Relaxed structures: amorphous SiO2/HfO2 with an oxide layer of 75% Bi and 25% Th

Each slab has the added oxide between SiO2 below and HfO2 above. Learned potentials melted, quenched and relaxed it. DFT then relaxed only its middle, for up to 12 steps.

A slab (Bi6Hf24O109Si24Th2), relaxed in r2SCAN:
165
Lattice="10.5 0 0 0 10.5 0 0 0 30" pbc="T T F"
O 6.755 5.609 5.47
O 3.919 6.022 5.461
O 9.316 6.219 5.478
O 10.026 8.776 5.477
O 8.464 3.611 5.645
O 1.366 6.71 5.643
O 8.96 0.891 5.859
Si 8.218 5.173 6.044
Si 10.4 7.28 6.045
Si 5.292 5.45 6.144
O 2.693 2.35 6.157
O 5.055 3.831 6.211
O 0.951 0.298 6.325
Si 9.948 10.167 6.327
Si 2.692 6.386 6.495
Si 8.991 2.382 6.564
Si 4.161 2.634 6.829
O 0.071 2.704 6.836
O 4.995 1.237 6.852
Si 1.38 1.749 6.923
O 3.12 7.67 7.389
O 5.401 6.365 7.511
O 5.299 9.043 7.463
O 2.547 5.173 7.588
O 8.339 5.241 7.663
O 10.437 7.407 7.676
O 9.418 9.768 7.825
O 8.08 2.36 7.918
Si 5.199 0.071 7.978
Si 4.609 7.704 8.046
O 3.86 3.095 8.351
O 1.715 1.569 8.486
O 6.625 0.3 8.686
Si 9.597 8.398 8.675
Si 3.162 4.442 8.916
O 8.208 7.57 8.944
O 3.906 0.121 8.956
Si 8.342 5.941 9.104
Si 7.581 1.5 9.182
O 4.634 7.755 9.648
Si 2.708 0.998 9.666
O 9.791 5.535 9.724
O 1.742 4.333 9.794
O 4.143 5.267 9.873
Bi 1.956 8.43 9.888
O 8.854 0.986 10.041
O 6.672 2.438 10.143
O 7.159 5.444 10.072
O 10.349 8.549 10.083
O 1.972 10.367 10.541
Si 0.331 4.615 10.62
O 3.27 2.107 10.702
O 10.069 3.184 10.849
Si 4.234 6.612 10.794
Si 9.448 1.782 11.347
O 2.891 7.216 11.441
Si 6.842 5.543 11.666
Si 6.634 2.502 11.766
O 5.443 6.407 11.835
O 0.485 5.401 12.012
O 0.077 0.914 12.053
O 6.482 4.053 12.207
O 5.334 1.689 12.328
O 8.094 1.974 12.291
Si 3.707 2.087 12.289
O 7.955 6.244 12.545
Bi 9.901 7.276 12.654
O 2.712 1.022 12.993
O 3.599 3.518 13.003
Si 1.17 0.467 13.185
O 1.307 9.34 13.222
O 0.567 6.861 14.433
O 8.61 8.225 14.387
Bi 6.527 8.018 14.468
O 0.554 1.011 14.553
Bi 4.811 3.99 14.702
Bi 1.253 4.804 15.046
Bi 2.087 8.457 15.024
O 3.318 5.275 15.228
O 5.701 9.781 15.349
O 4.328 2.208 15.678
O 9.189 5.148 15.741
O 0.428 9.154 16.037
O 6.824 6.777 16.155
Th 9.751 0.729 16.321
O 0.068 2.977 16.389
Hf 4.621 0.454 16.458
Th 9.505 7.407 16.486
O 8.033 2.702 16.681
Si 9.229 3.836 16.65
O 2.935 9.989 16.74
O 1.202 6.027 16.822
O 8.322 9.498 16.868
Hf 6.38 6.405 18.046
O 5.656 0.658 18.19
O 9.144 4.301 18.236
O 4.295 5.716 18.195
O 0.35 0.538 18.283
O 5.633 8.255 18.386
O 6.367 4.402 18.518
O 8.134 7.48 18.531
O 0.377 7.913 18.459
Hf 2.217 6.173 18.601
O 2.962 7.996 18.642
O 8.257 0.9 18.671
O 2.853 1.304 18.717
O 1.75 4.056 18.745
Hf 7.324 9.519 18.673
Hf 1.989 9.769 18.701
Hf 7.598 2.81 18.834
Si 2.296 2.681 19.412
Hf 9.861 0.724 20.049
Hf 4.751 0.95 20.016
Hf 10.197 4.418 20.012
Hf 4.854 4.695 19.987
Hf 9.743 7.622 20.066
Hf 4.498 7.957 20.071
O 8.792 9.459 20.136
O 3.551 9.82 20.14
O 3.698 2.955 20.206
O 9.024 2.712 20.255
O 0.93 6.131 20.313
O 6.067 6.348 20.33
O 1.043 2.424 20.437
O 6.222 2.529 20.37
O 8.93 5.846 20.371
O 3.492 6.14 20.453
O 0.893 9.772 20.467
O 6.105 9.782 20.451
O 5.05 0.91 22.11
O 10.301 0.915 22.108
O 5.054 4.411 22.11
O 10.304 4.417 22.109
O 5.056 7.916 22.113
O 10.307 7.909 22.111
O 2.325 0.91 22.303
O 7.575 0.912 22.307
O 2.329 4.411 22.306
O 7.579 4.412 22.304
O 2.334 7.91 22.304
O 7.581 7.909 22.306
Hf 1.211 2.661 22.591
Hf 6.461 2.662 22.594
Hf 1.213 6.162 22.594
Hf 6.465 6.161 22.595
Hf 1.214 9.659 22.59
Hf 6.462 9.66 22.595
Hf 3.796 0.909 23.693
Hf 9.046 0.911 23.692
Hf 3.797 4.408 23.694
Hf 9.048 4.411 23.694
Hf 3.8 7.91 23.695
Hf 9.05 7.91 23.694
O 2.647 2.658 24.12
O 5.088 2.66 24.062
O 7.898 2.663 24.121
O 10.338 2.663 24.06
O 2.65 6.161 24.124
O 5.091 6.158 24.064
O 7.901 6.16 24.123
O 10.342 6.161 24.066
O 2.649 9.659 24.12
O 5.091 9.662 24.068
O 7.9 9.659 24.121
O 10.34 9.663 24.058

A slab (Bi6Hf24O109Si24Th2), relaxed in r2SCAN:
165
Lattice="10.5 0 0 0 10.5 0 0 0 30" pbc="T T F"
O 10.116 6.56 5.447
O 10.09 9.16 5.378
O 9.346 1.275 5.462
O 9.196 4.045 5.593
O 2.081 8.043 5.687
Si 0.441 7.893 5.959
O 7.469 5.895 6.128
Si 9.087 5.543 6.238
O 7.614 9.796 6.25
Si 9.2 10.285 6.153
O 4.703 9.292 6.277
O 5.853 1.203 6.444
Si 9.341 2.633 6.382
O 4.55 5.86 6.434
Si 3.198 8.731 6.759
Si 6.062 10.117 6.789
O 5.995 3.833 6.905
Si 6.083 5.442 6.901
O 0.166 2.857 7.284
Si 6.465 2.39 7.387
O 8.076 2.392 7.362
O 2.293 9.936 7.353
Si 3.392 6.002 7.635
O 0.282 7.858 7.6
O 10.027 10.475 7.559
O 1.754 5.787 7.702
O 9.614 5.577 7.815
O 3.493 7.612 7.912
O 6.267 6.156 8.344
Si 1.002 10.329 8.253
Si 0.398 6.431 8.411
O 6.15 9.936 8.405
O 3.85 4.76 8.605
O 1.461 1.271 8.834
Si 0.568 2.601 8.826
O 6.029 2.026 8.904
O 1.407 3.827 9.468
Si 6.079 0.546 9.578
O 1.067 9.431 9.592
O 9.751 2.203 9.712
Si 2.87 4.43 9.932
Si 6.452 6.412 9.931
O 0.38 6.842 9.952
O 6.915 7.952 10.129
O 7.649 0.313 10.268
O 9.241 8.794 10.286
O 5.04 6.295 10.639
Si 0.275 8.383 10.551
O 5.052 0.131 10.679
O 7.385 5.273 10.66
O 3.338 8.404 10.748
O 2.65 5.77 10.827
Si 7.79 9.096 10.839
Si 8.885 1.526 10.9
O 3.511 3.284 10.864
Si 3.714 6.951 11.276
O 7.91 2.7 11.388
Bi 2.991 10.388 11.442
Si 7.272 4.127 11.827
O 9.665 0.713 11.994
O 5.745 3.737 12.126
O 0.666 8.606 12.073
Si 4.288 3.058 12.272
O 7.546 9.236 12.391
O 4.198 1.496 12.638
O 4.009 7.063 12.862
O 8.032 4.636 13.16
O 3.033 9.552 13.513
O 3.65 3.709 13.629
Bi 9.664 9.501 13.554
Bi 6.19 0.326 13.688
Si 4.006 8.27 13.938
O 10.188 3.412 14.251
O 5.459 8.913 14.297
Si 8.842 4.313 14.541
O 7.916 0.296 14.916
Si 3.867 2.66 14.919
O 0.106 0.428 15.023
O 2.477 1.798 14.982
O 0.486 8.205 15.112
O 5.29 1.982 15.21
O 3.302 7.699 15.245
O 9.222 5.683 15.297
O 7.962 3.318 15.53
Hf 1.314 3.418 15.473
Bi 1.867 9.718 15.598
O 1.626 5.353 15.783
O 5.336 5.582 15.768
Hf 9.091 1.584 15.891
O 3.531 3.696 16.163
Bi 6.736 7.147 16.323
Hf 3.477 6.085 16.518
Hf 0.098 6.678 16.463
O 0.083 2.832 16.824
O 9.17 7.805 17.226
Th 5.894 3.724 17.256
O 4.979 7.769 17.325
O 1.882 7.429 17.402
O 8.575 1.47 17.759
O 6.994 5.762 17.895
O 4.077 5.178 18.243
O 10.418 5.237 18.258
O 0.291 10 18.493
O 3.621 10.037 18.454
O 5.42 1.988 18.656
Hf 9.707 3.279 18.736
O 7.17 9.39 18.702
O 7.582 3.603 18.869
Hf 1.994 8.814 18.912
Hf 9.104 8.65 19.024
Hf 5.257 8.669 19.102
O 0.946 2.351 19.322
Th 7.265 1.113 19.796
O 3.426 7.72 19.785
O 0.5 7.837 19.828
Bi 3.71 1.154 19.912
Hf 7.297 5.521 19.947
O 8.685 7.003 19.991
O 5.808 7.021 20.052
Hf 0.245 0.741 20.188
Hf 3.963 5.821 20.157
Hf 0.203 5.942 20.171
O 9.17 2.05 20.311
O 5.362 10.257 20.536
O 5.536 4.571 20.644
O 9.185 4.62 20.595
O 2.048 5.102 20.572
O 9.053 10.014 20.593
O 1.987 10.154 20.619
O 0.284 0.734 22.292
O 3.796 0.729 22.297
O 7.296 0.733 22.294
O 0.279 5.982 22.29
O 3.795 5.978 22.291
O 7.284 5.984 22.293
O 0.285 3.458 22.483
O 3.788 3.452 22.481
O 7.285 3.457 22.485
O 0.29 8.708 22.479
O 3.793 8.705 22.484
O 7.291 8.707 22.49
Hf 2.036 4.571 22.771
Hf 5.536 4.575 22.775
Hf 9.034 4.576 22.773
Hf 2.041 9.824 22.776
Hf 5.543 9.824 22.779
Hf 9.041 9.828 22.776
Hf 0.285 1.991 23.875
Hf 3.789 1.991 23.876
Hf 7.288 1.99 23.876
Hf 0.287 7.242 23.87
Hf 3.79 7.238 23.873
Hf 7.289 7.238 23.877
O 2.038 0.699 24.243
O 5.544 0.7 24.247
O 9.041 0.7 24.25
O 2.037 5.949 24.235
O 5.538 5.949 24.249
O 9.034 5.95 24.245
O 2.037 3.14 24.301
O 5.534 3.142 24.305
O 9.036 3.142 24.303
O 2.038 8.389 24.301
O 5.538 8.39 24.306
O 9.043 8.391 24.303

A slab (Bi6Hf24O109Si24Th2), relaxed in r2SCAN:
165
Lattice="10.5 0 0 0 10.5 0 0 0 30" pbc="T T F"
O 8.869 8.301 5.405
O 10.175 5.834 5.526
O 0.759 0.532 5.662
O 0.396 3.266 5.708
O 6.502 7.397 5.652
O 6.655 10.052 5.655
O 6.299 2.237 5.791
O 8.28 4 5.806
O 0.887 8.255 5.966
Si 7.415 8.677 6.049
Si 10.03 7.358 6.093
Si 9.808 4.388 6.2
O 5.803 4.938 6.204
Si 6.811 3.659 6.398
Si 0.844 1.93 6.513
Si 6.358 0.833 6.636
Si 0.954 9.727 6.648
Si 6.037 6.415 6.847
O 2.39 1.992 7.076
O 2.43 9.941 7.316
O 4.859 0.7 7.352
O 7.738 0.859 7.534
O 4.779 7.23 7.489
O 10.222 1.77 7.712
O 9.678 7.114 7.656
O 7.6 8.695 7.691
O 10.159 9.803 7.67
Si 3.263 0.778 7.786
O 9.866 4.404 7.815
O 6.827 3.411 7.994
O 7.197 6.24 8.006
Si 9.21 0.554 8.181
Si 8.287 7.394 8.424
O 2.878 5.903 8.556
O 4.265 3.652 8.813
Si 3.914 7.117 8.832
O 1.527 3.831 9.223
Si 5.834 3.424 9.257
Si 10.408 4.07 9.298
O 2.933 8.325 9.338
O 3.116 0.979 9.399
Si 2.975 4.5 9.36
O 9.152 0.027 9.73
O 8.615 7.85 9.926
O 6.003 2.034 10.067
O 9.879 2.727 10.082
O 4.849 6.815 10.111
O 6.328 4.601 10.248
O 9.934 5.271 10.298
Si 9.491 9.105 10.506
O 0.572 8.648 10.603
Si 2.201 8.514 10.791
O 3.296 4.832 10.935
Si 2.847 0.948 11.009
O 1.483 1.752 11.44
Si 4.067 6.187 11.405
O 2.682 9.9 11.456
Si 10.459 2.359 11.574
Si 5.763 1.814 11.669
O 2.897 7.315 11.749
O 4.175 1.465 11.808
Si 6.473 4.688 11.857
Si 9.635 5.172 11.924
O 8.84 9.396 11.963
O 6.812 0.691 12.183
O 7.994 5.085 12.223
O 9.447 1.372 12.341
O 6.098 3.217 12.437
O 10.38 3.772 12.385
O 5.309 5.764 12.397
Si 8.311 0.271 12.701
O 10.228 6.397 12.72
O 1.245 8.7 14.033
Bi 9.847 7.915 14.174
O 8.272 10.404 14.255
Bi 3.192 8.203 14.484
O 2.914 6.159 14.765
O 4.779 2.823 15.372
O 8.357 2.368 15.782
Bi 4.655 4.836 15.802
Bi 8.445 4.402 15.939
O 10.152 6.786 15.877
Hf 8.225 0.459 16.183
O 2.934 8.23 16.568
O 6.24 0.411 16.713
Bi 1.113 1.975 16.651
O 10.191 0.374 16.804
Bi 1.515 6.332 16.752
O 2.992 0.84 16.911
Hf 4.765 1.7 16.994
O 10.15 4.122 17.106
O 3.099 4.204 17.062
O 6.632 4.407 17.108
O 8.05 9.132 17.22
O 1.165 7.844 18.533
Th 3.089 9.335 18.614
O 1.294 2.713 18.666
O 4.891 2.87 18.675
Hf 6.621 9.665 18.682
O 4.862 0.345 18.802
O 8.17 0.555 18.802
Th 9.862 9.373 18.814
O 8.42 5.559 18.941
O 1.275 0.102 18.963
O 8.276 3.083 18.974
O 1.354 5.276 19.03
O 4.74 5.41 18.975
O 5.186 8.207 19.068
Hf 3.093 4.133 19.153
Hf 10.032 4.122 19.186
Hf 6.632 4.29 19.163
O 7.792 8.422 19.752
Hf 1.303 6.778 20.426
Hf 4.689 6.769 20.438
Hf 1.315 1.444 20.45
Hf 4.833 1.538 20.477
Hf 8.274 1.658 20.474
Hf 8.456 6.757 20.532
O 2.989 7.906 20.454
O 3.058 2.698 20.551
O 10.139 2.699 20.63
O 10.152 7.901 20.614
O 6.471 2.845 20.685
O 6.528 0.218 20.836
O 6.564 5.725 20.836
O 3.108 0.207 20.892
O 9.978 0.212 20.87
O 3.088 5.415 20.91
O 10.091 5.387 20.923
O 4.809 1.346 22.565
O 8.313 1.35 22.569
O 1.305 1.351 22.566
O 1.309 6.602 22.578
O 4.811 6.597 22.574
O 8.316 6.599 22.573
O 1.312 4.074 22.773
O 4.808 4.07 22.763
O 8.314 4.073 22.768
O 1.313 9.321 22.765
O 4.814 9.319 22.759
O 8.317 9.322 22.763
Hf 3.063 10.436 23.045
Hf 6.565 10.437 23.048
Hf 3.062 5.188 23.061
Hf 6.561 5.187 23.054
Hf 10.063 5.19 23.062
Hf 10.064 10.441 23.051
Hf 1.31 2.599 24.155
Hf 4.809 2.599 24.151
Hf 8.311 2.601 24.155
Hf 1.314 7.855 24.16
Hf 4.815 7.853 24.155
Hf 8.316 7.853 24.156
O 3.059 1.306 24.516
O 6.561 1.306 24.521
O 10.061 1.308 24.526
O 3.063 6.56 24.532
O 6.566 6.557 24.526
O 10.063 6.561 24.535
O 3.063 3.747 24.588
O 6.558 3.748 24.578
O 10.06 3.75 24.587
O 3.066 9.002 24.579
O 6.565 8.999 24.577
O 10.065 9.004 24.583

A slab (Bi6Hf24O109Si24Th2), relaxed in r2SCAN:
165
Lattice="10.5 0 0 0 10.5 0 0 0 30" pbc="T T F"
O 4.819 0.511 5.405
O 2.461 5.691 5.569
O 5.513 8.206 5.557
O 10.147 10.12 5.645
O 2.208 0.648 5.733
O 5.112 5.533 5.746
O 7.657 6.452 5.71
O 1.726 8.403 5.672
O 7.354 10.024 5.673
O 3.628 3.132 5.759
O 10.402 6.494 5.939
Si 5.764 9.775 6.001
Si 3.611 1.467 6.082
Si 6.106 6.777 6.149
Si 3.704 4.766 6.172
Si 1.471 6.856 6.207
Si 1.202 9.896 6.152
Si 8.765 9.824 6.49
Si 8.962 6.721 6.681
O 8.879 8.307 7.086
O 5.441 9.821 7.608
O 8.666 0.412 7.68
O 3.866 1.414 7.682
O 8.414 3.063 7.827
O 3.632 4.993 7.792
O 1.766 6.825 7.816
O 6.324 6.992 7.755
O 1.096 9.805 7.756
O 8.94 5.704 7.961
Si 5.03 0.634 8.499
O 6.371 1.542 8.549
Si 7.987 1.631 8.476
Si 3.048 6.274 8.637
O 0.632 1.491 8.822
Si 8.961 4.293 8.757
O 4.09 7.516 8.835
O 0.04 3.918 9.118
Si 5.668 7.396 9.133
Si 0.684 10.407 9.174
O 9.973 9.405 9.612
Si 0.972 2.777 9.75
O 2.535 3.207 9.757
O 6.23 8.695 9.856
O 4.547 0.316 10.013
O 8.516 1.615 10.021
O 7.886 4.443 9.972
O 2.937 5.658 10.128
O 5.965 6.269 10.246
O 5.164 3.882 10.26
Si 3.551 4.172 10.604
O 1.549 10.379 10.567
Si 6.476 4.803 10.694
Si 9.728 9.056 11.173
O 0.638 2.305 11.292
O 8.394 8.14 11.3
Si 6.928 8.831 11.314
O 7.103 10.415 11.406
Si 8.291 1.012 11.523
Si 4.265 0.485 11.632
Si 1.549 1.015 11.763
O 3.054 1.553 11.758
O 9.542 0.009 11.899
O 0.334 8.181 11.921
O 3.567 4.244 12.192
Bi 4.065 7.489 12.215
O 6.729 4.842 12.297
O 3.758 9.63 12.391
O 5.364 1.243 12.517
O 6.139 8.132 12.525
O 8.061 2.11 12.65
O 1.205 0.608 13.283
Si 0.356 7.507 13.412
O 1.928 7.1 13.488
Th 6.083 2.93 13.59
O 9.733 6.358 13.656
O 4.452 6.39 13.975
Bi 2.806 5.051 14.097
Bi 7.614 6.407 14.064
Bi 10.488 2.305 14.612
O 0.142 8.672 14.554
O 4.192 3.358 14.833
Bi 1.954 9.749 14.815
O 7.535 4.507 15.081
O 6.812 1.81 15.553
O 0.53 0.519 15.814
O 1.512 3.053 15.876
O 8.162 8.057 16.085
O 3.066 5.374 16.441
O 9.479 2.556 16.467
O 1.748 7.812 16.522
Bi 7.002 9.835 16.538
Hf 7.587 3.205 16.622
Hf 3.611 3.299 16.734
O 3.032 1.442 17.238
Si 2.835 6.798 17.199
O 5.545 3.742 17.309
Th 10.076 8.377 17.325
Hf 1.054 1.687 17.494
O 4.24 7.532 17.537
O 8.626 10.228 17.815
O 0.942 10.204 18.302
O 2.249 3.502 18.443
O 9.811 6.246 18.476
O 6.385 9.384 18.539
O 2.029 6.353 18.596
O 7.714 3.149 18.679
O 7.045 6.141 18.746
O 10.451 2.801 18.954
Hf 0.596 4.749 19.084
Hf 5.593 7.595 19.057
Hf 5.942 4.233 19.257
O 4.581 5.662 19.598
O 9.6 8.616 19.705
O 4.742 2.797 19.896
Hf 7.951 9.94 19.961
Hf 8.454 6.306 20.166
Hf 0.712 9.944 20.235
O 9.63 0.716 20.331
Hf 8.804 2.643 20.308
Hf 2.897 2.816 20.287
Hf 3.021 6.712 20.382
O 4.325 8.131 20.4
O 9.709 4.658 20.521
O 1.876 1.133 20.673
O 7.236 1.202 20.695
O 1.953 4.673 20.719
O 7.193 8.046 20.659
O 7.205 4.639 20.81
O 1.603 8.167 20.772
O 3.103 2.894 22.394
O 8.356 2.894 22.412
O 3.099 6.392 22.393
O 8.351 6.398 22.411
O 3.105 9.907 22.395
O 8.36 9.904 22.412
O 0.574 2.894 22.598
O 5.83 2.896 22.604
O 0.571 6.393 22.594
O 5.826 6.398 22.598
O 0.577 9.896 22.599
O 5.831 9.899 22.603
Hf 1.691 1.146 22.88
Hf 6.946 1.147 22.897
Hf 1.687 4.644 22.877
Hf 6.941 4.647 22.894
Hf 1.686 8.145 22.876
Hf 6.941 8.147 22.895
Hf 4.351 2.895 23.984
Hf 9.608 2.892 23.994
Hf 4.349 6.395 23.982
Hf 9.605 6.392 23.993
Hf 4.353 9.899 23.983
Hf 9.61 9.894 23.995
O 3.057 8.148 24.345
O 0.257 1.143 24.415
O 5.5 1.146 24.416
O 8.314 1.146 24.373
O 3.06 1.151 24.355
O 0.253 4.643 24.412
O 3.056 4.647 24.351
O 5.496 4.649 24.412
O 8.31 4.645 24.368
O 0.253 8.14 24.41
O 5.496 8.146 24.413
O 8.311 8.147 24.368

A slab (Bi6Hf24O109Si24Th2), relaxed in r2SCAN:
165
Lattice="10.5 0 0 0 10.5 0 0 0 30" pbc="T T F"
O 3.032 5.545 5.479
O 1.016 7.548 5.514
O 3.666 2.724 5.556
O 10.329 9.98 5.705
O 8.821 7.913 5.781
O 4.324 0.111 5.941
O 6.169 8.656 5.904
O 1.853 0.997 6.087
O 6.963 6.157 6.144
O 3.54 8.05 6.142
O 9.912 2.078 6.201
Si 3.625 4.202 6.246
Si 2.386 6.914 6.161
Si 10.304 8.427 6.183
Si 3.38 1.358 6.408
Si 7.364 7.682 6.448
Si 0.332 0.782 6.523
Si 4.714 9.126 6.486
O 7.902 3.769 6.633
O 5.187 4.408 6.613
O 10.488 4.592 6.925
Si 6.7 4.818 6.99
Si 9.413 3.357 7.068
O 2.556 3.998 7.469
O 1.871 6.428 7.645
O 10.494 8.426 7.813
Si 1.29 4.928 7.881
O 3.558 1.579 8.015
O 7.48 7.823 8.047
O 0.295 0.471 8.127
O 4.841 9.188 8.087
O 9.469 2.91 8.629
O 6.757 5.049 8.602
Si 4.26 0.116 8.824
Si 10.331 9.633 8.902
O 8.712 9.924 9.054
O 4.723 3.605 9.229
O 5.515 0.9 9.407
Si 7.973 8.537 9.417
O 1.122 4.858 9.493
O 4.37 6.153 9.517
Si 5.471 4.992 9.572
O 7.142 2.584 9.873
Si 5.546 2.401 10.043
Si 8.673 3.026 10.048
O 3.456 9.962 10.084
O 6.664 8.845 10.347
O 0.63 9.648 10.279
O 9.07 7.787 10.352
Bi 2.696 5.553 10.694
O 8.594 4.498 10.788
O 2.27 7.572 10.771
O 9.335 1.99 11.104
O 5.943 4.625 11.094
Si 3.259 8.785 11.188
O 4.978 2.202 11.556
Si 7.383 5.041 11.746
O 7.1 6.626 11.661
Si 6.312 8.003 11.673
O 4.687 8.163 11.772
Bi 10.34 8.645 11.887
O 2.507 9.453 12.468
Bi 5.9 0.602 12.573
Si 9.127 1.54 12.657
O 9.558 -0.001 12.803
O 7.012 8.686 12.974
O 7.615 1.817 13.315
O 7.584 4.596 13.256
Bi 1.401 3.435 13.386
O 9.94 2.7 13.538
O 0.865 5.525 13.53
Si 2.763 10.304 13.846
O 4.32 0.231 13.921
O 1.784 1.103 13.886
O 9.231 7.656 14.294
Si 7.696 8.209 14.4
Hf 8.15 3.668 14.918
O 6.782 7.015 15.022
Hf 0.117 6.389 15.13
O 2.106 9.412 15.075
O 7.559 9.566 15.227
O 1.442 3.25 15.512
O 9.45 4.964 15.644
O 8.909 1.991 15.822
O 2.172 6.076 15.999
Th 0.872 0.906 16.057
O 5.873 1.045 16.262
O 6.787 4.27 16.258
Hf 7.8 0.504 16.515
O 3.096 0.931 16.65
Hf 6.639 6.352 16.831
O 0.422 7.67 16.834
O 9.608 10.154 16.85
Bi 2.533 4.269 17
Bi 2.528 8.133 17.044
Si 4.582 0.987 17.183
O 5.604 8.025 17.48
O 8.226 7.183 17.758
O 0.631 1.877 18.101
O 5.233 5.242 18.141
O 4.695 2.288 18.195
Hf 9.849 8.728 18.218
O 7.984 1.955 18.299
O 0.832 4.604 18.288
O 1.2 9.69 18.312
O 7.478 9.758 18.358
O 4.801 10.25 18.371
O 8.125 4.5 18.536
Hf 6.361 3.431 18.672
Hf 9.764 3.199 18.812
Si 6.004 8.976 18.813
O 2.787 6.846 19.037
O 10.255 7.197 19.643
Hf 1.145 0.63 19.844
O 6.011 7.512 19.808
Hf 1.201 5.785 19.9
Hf 4.507 6.012 19.881
Th 8.166 6.27 19.878
Hf 7.946 0.695 19.959
O 2.638 1.932 19.972
Hf 4.33 0.968 20.076
O 9.628 9.816 20.131
O 6.268 1.988 20.182
O 9.73 1.867 20.259
O 9.918 4.617 20.411
O 6.192 4.697 20.381
O 6.198 9.874 20.376
O 2.914 4.773 20.456
O 2.851 9.975 20.468
O 1.039 0.534 22.065
O 4.546 0.536 22.06
O 8.049 0.53 22.069
O 1.035 5.782 22.065
O 4.545 5.781 22.061
O 8.041 5.78 22.065
O 4.547 8.511 22.245
O 1.039 3.257 22.254
O 4.542 3.26 22.254
O 8.04 3.253 22.254
O 1.044 8.509 22.256
O 8.049 8.506 22.256
Hf 2.79 4.377 22.547
Hf 6.293 4.378 22.548
Hf 9.789 4.376 22.547
Hf 2.796 9.629 22.543
Hf 6.3 9.629 22.543
Hf 9.796 9.629 22.554
Hf 1.042 1.793 23.646
Hf 4.543 1.794 23.643
Hf 8.042 1.792 23.649
Hf 1.04 7.043 23.645
Hf 4.543 7.046 23.638
Hf 8.042 7.041 23.647
O 2.798 0.505 24.011
O 6.294 0.505 24.012
O 9.797 0.504 24.026
O 2.791 5.757 24.011
O 6.294 5.755 24.017
O 9.79 5.752 24.017
O 2.791 2.945 24.074
O 6.291 2.946 24.078
O 9.79 2.944 24.074
O 2.797 8.196 24.068
O 6.291 8.197 24.069
O 9.793 8.194 24.081
